Relaxed surfaces of RbSn (I41/acd)

Miller indices refer to the conventional cell with roughly a = 11.8 Å, c = 19.3 Å. A slab's termination, or an adsorbate's site, needn't be the most stable one. Unless it was free, the lattice is the bulk crystal's, which may come from another functional.

A (112) slab (32 Rb and 32 Sn atoms), relaxed in r2SCAN with the first 20 atoms held:
64
Lattice="12.8008 0 0 0 16.7315 0 0 0 28.564" pbc="T T F"
Sn 1.018 7.711 12.076
Sn 7.418 9.021 12.076
Rb 11.86 2.091 12.745
Rb 5.46 14.64 12.745
Sn 6.719 1.725 12.886
Sn 0.318 15.006 12.886
Rb 8.099 5.354 13.396
Rb 1.698 11.378 13.396
Rb 4.133 4.244 14.282
Rb 4.133 8.304 14.282
Rb 10.534 8.427 14.282
Rb 10.534 12.487 14.282
Rb 0.168 5.354 15.168
Rb 6.568 11.378 15.168
Sn 1.548 1.725 15.678
Sn 7.948 15.006 15.678
Rb 9.207 2.091 15.819
Rb 2.806 14.64 15.819
Sn 7.249 7.711 16.488
Sn 0.848 9.021 16.488
Rb 3.166 1.729 8.667
Rb 9.566 15.002 8.667
Rb 11.776 3.194 9.021
Rb 5.376 13.538 9.021
Sn 0.416 6.699 9.32
Sn 6.817 10.032 9.32
Rb 8.503 6.219 9.45
Rb 2.102 10.513 9.45
Rb 4.31 6.987 10.15
Rb 10.71 9.744 10.15
Sn 6.427 0.531 10.154
Sn 0.027 16.2 10.154
Sn 5.93 3.429 10.579
Sn 12.33 13.303 10.579
Sn 8.653 2.349 10.729
Sn 2.253 14.383 10.729
Sn 1.457 4.841 11.417
Sn 7.857 11.89 11.417
Sn 11.519 5.943 11.649
Sn 5.119 10.788 11.649
Rb 2.929 1.091 12.262
Rb 9.329 15.64 12.262
Rb 5.338 1.096 16.301
Rb 11.738 15.636 16.301
Sn 9.549 5.944 16.914
Sn 3.149 10.788 16.914
Sn 6.81 4.842 17.147
Sn 0.41 11.89 17.147
Sn 12.413 2.348 17.836
Sn 6.013 14.384 17.836
Sn 2.338 3.423 17.989
Sn 8.738 13.308 17.989
Sn 1.836 0.527 18.408
Rb 3.959 6.985 18.417
Rb 10.359 9.746 18.417
Sn 8.236 16.204 18.408
Rb 12.566 6.214 19.114
Rb 6.166 10.517 19.114
Sn 7.852 6.701 19.243
Sn 1.451 10.031 19.243
Rb 9.285 3.197 19.543
Rb 2.885 13.535 19.543
Rb 5.096 1.696 19.903
Rb 11.497 15.036 19.903

A (112) slab (32 Rb and 32 Sn atoms), relaxed in r2SCAN with the first 20 atoms held:
64
Lattice="12.8008 0 0 0 16.7315 0 0 0 28.564" pbc="T T F"
Sn 1.018 7.711 12.076
Sn 7.418 9.021 12.076
Rb 11.86 2.091 12.745
Rb 5.46 14.64 12.745
Sn 6.719 1.725 12.886
Sn 0.318 15.006 12.886
Rb 8.099 5.354 13.396
Rb 1.698 11.378 13.396
Rb 4.133 4.244 14.282
Rb 4.133 8.304 14.282
Rb 10.534 8.427 14.282
Rb 10.534 12.487 14.282
Rb 0.168 5.354 15.168
Rb 6.568 11.378 15.168
Sn 1.548 1.725 15.678
Sn 7.948 15.006 15.678
Rb 9.207 2.091 15.819
Rb 2.806 14.64 15.819
Sn 7.249 7.711 16.488
Sn 0.848 9.021 16.488
Rb 3.132 16.404 8.115
Rb 3.299 4.034 8.413
Rb 11.734 3.044 9.048
Rb 5.915 13.556 9.022
Sn 0.537 6.667 9.304
Sn 6.852 10.042 9.342
Rb 8.485 6.257 9.429
Rb 2.188 10.586 9.406
Sn 6.172 0.82 10.065
Rb 10.74 9.787 10.102
Sn 0.081 16.098 10.137
Rb 4.404 7.271 10.467
Sn 8.535 2.447 10.643
Sn 12.39 13.243 10.566
Sn 5.896 3.685 10.816
Sn 2.329 14.239 10.863
Rb 9.371 15.524 11.383
Sn 1.442 4.855 11.517
Sn 7.918 11.839 11.487
Sn 11.52 5.966 11.555
Sn 5.147 10.838 11.667
Rb 2.919 1.166 12.111
Rb 11.748 15.565 16.453
Sn 9.52 5.893 16.897
Sn 3.147 10.766 17.009
Sn 0.424 11.877 17.047
Sn 6.748 4.892 17.077
Rb 5.296 1.208 17.181
Sn 12.338 2.493 17.701
Sn 8.771 13.046 17.748
Sn 6.132 14.285 17.921
Sn 2.277 3.489 17.998
Rb 10.263 9.461 18.097
Sn 1.785 0.634 18.427
Rb 3.927 6.945 18.462
Sn 8.494 15.912 18.499
Rb 6.182 10.475 19.135
Rb 12.479 6.146 19.158
Sn 7.814 6.689 19.222
Sn 1.329 10.064 19.26
Rb 8.752 3.176 19.542
Rb 2.933 13.688 19.516
Rb 11.368 12.698 20.151
Rb 11.535 0.327 20.449

A (112) slab (32 Rb and 32 Sn atoms), relaxed in r2SCAN with the first 24 atoms held:
64
Lattice="12.8008 0 0 0 16.7315 0 0 0 27.6779" pbc="T T F"
Rb 11.86 2.091 11.859
Rb 5.46 14.64 11.859
Sn 6.719 1.725 12
Sn 0.318 15.006 12
Rb 8.099 5.354 12.51
Rb 1.698 11.378 12.51
Rb 4.133 4.244 13.396
Rb 4.133 8.304 13.396
Rb 10.534 8.427 13.396
Rb 10.534 12.487 13.396
Rb 0.168 5.354 14.282
Rb 6.568 11.378 14.282
Sn 1.548 1.725 14.792
Sn 7.948 15.006 14.792
Rb 9.207 2.091 14.932
Rb 2.806 14.64 14.932
Sn 7.249 7.711 15.602
Sn 0.848 9.021 15.602
Rb 5.365 1.171 15.676
Rb 11.765 15.561 15.676
Sn 6.77 4.838 16.156
Sn 9.529 5.908 16.157
Sn 3.129 10.823 16.157
Sn 0.37 11.894 16.156
Rb 12.003 3.044 8.061
Rb 5.602 13.688 8.061
Rb 8.544 6.2 8.506
Sn 0.329 6.708 8.524
Sn 6.729 10.023 8.524
Rb 2.144 10.532 8.506
Sn 6.447 0.75 9.193
Rb 4.256 6.935 9.214
Rb 10.657 9.797 9.214
Sn 0.047 15.982 9.193
Sn 6.008 3.564 9.721
Sn 12.408 13.167 9.721
Sn 8.734 2.471 10.002
Sn 2.333 14.261 10.002
Rb 2.985 1.317 10.392
Rb 9.386 15.414 10.392
Sn 1.418 4.939 10.655
Sn 7.818 11.793 10.655
Sn 11.455 5.957 10.845
Sn 5.055 10.775 10.845
Sn 0.94 7.812 11.221
Sn 7.341 8.92 11.221
Sn 12.485 2.451 16.988
Sn 2.355 3.615 16.974
Sn 8.755 13.117 16.974
Sn 6.085 14.281 16.988
Rb 3.841 7.25 17.214
Rb 10.241 9.481 17.214
Sn 2.055 0.723 17.586
Sn 8.456 16.008 17.586
Rb 12.568 6.217 18.319
Rb 6.168 10.515 18.319
Sn 7.678 6.67 18.382
Sn 1.278 10.061 18.382
Rb 9.149 3.198 18.645
Rb 2.749 13.533 18.645
Rb 4.93 4.164 19.465
Rb 11.33 12.568 19.465
Rb 11.741 0.182 19.748
Rb 5.34 16.549 19.748

A (101) slab (32 Rb and 32 Sn atoms), relaxed in r2SCAN:
64
Lattice="11.831 0 0 -5.9155 11.3519 0 0 0 36.0214" pbc="T T F"
Rb 0.305 0.685 7.444
Sn 1.923 10.132 7.995
Rb 5.814 1.89 8.831
Sn 4.438 9.512 9.397
Sn 9.238 0.917 9.501
Rb 2.191 6.606 9.545
Sn 2.381 2.683 10.013
Rb -1.094 4.088 10.54
Rb -1.605 9.746 10.464
Rb 6.906 6.833 10.663
Sn 2.043 10.145 11.003
Sn 4.404 4.305 11.473
Rb 0.13 0.216 12.009
Sn 3.845 1.559 12.334
Rb 7.591 2.27 12.826
Sn 1.831 3.662 12.765
Sn -1.803 6.764 12.958
Rb 4.253 8.018 13.15
Sn -3.776 8.817 13.752
Rb 0.003 10.158 14.148
Sn 7.526 5.965 14.356
Sn 3.758 11.177 15.189
Rb 1.477 6.486 15.36
Rb -1.332 3.633 15.469
Rb 4.683 3.632 15.462
Rb 1.55 0.829 15.557
Sn -2.2 7.435 15.819
Sn 7.635 1.328 16.701
Rb 5.903 8.463 16.954
Sn 2.219 9.822 17.326
Sn 10.164 0.507 18.021
Sn 1.667 3.701 18
Rb -1.505 10.638 17.959
Rb 7.42 4.923 18.063
Sn 3.696 5.739 18.696
Rb 0.013 7.097 19.068
Sn 4.196 2.881 19.32
Sn -3.716 8.126 20.202
Rb -1.55 3.379 20.465
Rb 1.332 0.575 20.552
Rb 7.148 0.577 20.559
Rb 4.439 9.074 20.661
Sn 2.157 4.383 20.832
Sn -1.611 9.596 21.665
Rb 5.913 5.403 21.873
Sn -2.139 6.744 22.269
Rb 1.663 7.542 22.871
Sn -4.112 8.797 23.064
Rb 4.24 1.939 23.196
Sn 10 0.547 23.257
Sn 7.986 2.65 23.687
Rb -0.13 3.992 24.013
Sn 1.511 11.255 24.548
Sn 3.873 5.415 25.018
Rb -0.99 8.728 25.359
Rb 1.094 0.121 25.481
Rb 7.52 5.815 25.557
Sn 9.45 1.526 26.008
Sn 2.593 3.291 26.52
Rb 3.725 8.954 26.476
Sn 1.477 6.049 26.625
Rb 6.017 2.318 27.19
Sn 3.992 5.428 28.027
Rb -0.305 3.523 28.577

A (100) slab (32 Rb and 32 Sn atoms), relaxed in r2SCAN with the first 24 atoms held:
64
Lattice="11.831 0 0 0 19.3777 0 0 0 27.731" pbc="T T F"
Sn 3.715 3.466 12.182
Sn 8.116 6.222 12.182
Sn 2.201 13.155 12.182
Sn 9.63 15.911 12.182
Rb 7.438 2.422 12.343
Rb 4.393 7.267 12.343
Rb 10.309 12.111 12.343
Rb 1.522 16.955 12.343
Rb 0 4.844 12.563
Rb 5.915 14.533 12.563
Rb 4.613 0 13.865
Rb 10.529 0 13.865
Rb 1.302 9.689 13.865
Rb 7.218 9.689 13.865
Rb 5.915 4.844 15.168
Rb 0 14.533 15.168
Rb 1.522 2.422 15.388
Rb 10.309 7.267 15.388
Rb 4.393 12.111 15.388
Rb 7.438 16.955 15.388
Sn 9.63 3.466 15.549
Sn 2.201 6.222 15.549
Sn 8.116 13.155 15.549
Sn 3.715 15.911 15.549
Rb 1.32 0.101 8.274
Rb 4.596 9.79 8.274
Rb 0.865 7.432 9.046
Rb 5.051 17.121 9.046
Rb 5.851 4.766 9.246
Rb 0.064 14.455 9.246
Rb 10.306 2.475 9.531
Sn 9.394 6.108 9.536
Rb 7.44 12.163 9.531
Sn 8.352 15.797 9.536
Sn 2.209 3.571 9.625
Sn 3.706 13.26 9.625
Sn 4.165 1.366 10.14
Sn 7.46 8.239 10.066
Sn 1.75 11.055 10.14
Sn 10.286 17.928 10.066
Sn 10.057 8.285 11.482
Sn 7.689 17.974 11.482
Sn 1.615 1.495 11.691
Sn 4.301 11.183 11.691
Sn 7.53 1.495 16.04
Sn 10.216 11.183 16.04
Sn 4.142 8.285 16.249
Sn 1.774 17.974 16.249
Sn 10.081 1.366 17.591
Sn 7.666 11.055 17.591
Sn 1.545 8.239 17.665
Sn 4.371 17.928 17.665
Sn 8.125 3.571 18.106
Sn 9.622 13.26 18.106
Rb 4.391 2.475 18.2
Sn 3.479 6.108 18.195
Rb 1.525 12.163 18.2
Sn 2.437 15.797 18.195
Rb 11.767 4.766 18.485
Rb 5.98 14.455 18.485
Rb 6.78 7.432 18.685
Rb 10.966 17.121 18.685
Rb 7.235 0.101 19.457
Rb 10.511 9.79 19.457

A (001) slab (32 Rb and 32 Sn atoms), relaxed in r2SCAN:
64
Lattice="11.831 0 0 0 11.831 0 0 0 35.2777" pbc="T T F"
Rb 9.17 4.851 7.895
Rb 3.255 6.98 7.895
Sn 11.117 1.921 9.188
Sn 5.201 9.91 9.188
Sn 0.751 4.463 9.36
Sn 6.667 7.368 9.36
Rb 7.616 0.939 9.998
Rb 1.7 10.892 9.998
Rb 4.406 4.076 10.648
Rb 10.322 7.755 10.648
Sn 10.364 3.878 11.31
Sn 4.448 7.953 11.31
Sn 1.083 2.447 11.499
Sn 6.998 9.384 11.499
Rb 10.174 0.087 12.787
Rb 7.482 5.809 12.79
Rb 1.566 6.022 12.79
Rb 4.258 11.744 12.787
Sn 7.096 2.153 14.073
Sn 1.18 9.678 14.073
Sn 4.555 3.677 14.289
Sn 10.471 8.154 14.289
Rb 10.4 4.408 15.153
Rb 4.484 7.423 15.153
Rb 1.447 1.546 15.252
Rb 7.362 10.285 15.252
Sn 6.706 4.157 16.235
Sn 0.791 7.674 16.235
Sn 5.184 1.613 16.293
Sn 11.1 10.218 16.293
Rb 8.891 1.293 17.613
Rb 2.975 10.538 17.613
Rb 2.975 4.622 17.664
Rb 8.891 7.209 17.664
Sn 0.791 1.758 19.043
Sn 11.1 4.302 18.984
Sn 5.184 7.529 18.984
Sn 6.706 10.073 19.043
Rb 7.362 4.37 20.026
Rb 1.447 7.461 20.026
Rb 4.484 1.508 20.125
Rb 10.4 10.323 20.125
Sn 10.471 2.238 20.989
Sn 4.555 9.593 20.989
Sn 1.18 3.762 21.205
Sn 7.096 8.069 21.205
Rb 1.566 0.106 22.488
Rb 4.258 5.828 22.49
Rb 10.174 6.003 22.49
Rb 7.482 11.725 22.488
Sn 6.998 3.468 23.778
Sn 1.083 8.363 23.778
Sn 4.448 2.038 23.967
Sn 10.364 9.793 23.967
Rb 10.322 1.839 24.63
Rb 4.406 9.992 24.63
Rb 1.7 4.977 25.279
Rb 7.616 6.854 25.279
Sn 6.667 1.453 25.918
Sn 0.751 10.378 25.918
Sn 5.201 3.995 26.09
Sn 11.117 7.836 26.09
Rb 3.255 1.064 27.383
Rb 9.17 10.767 27.383
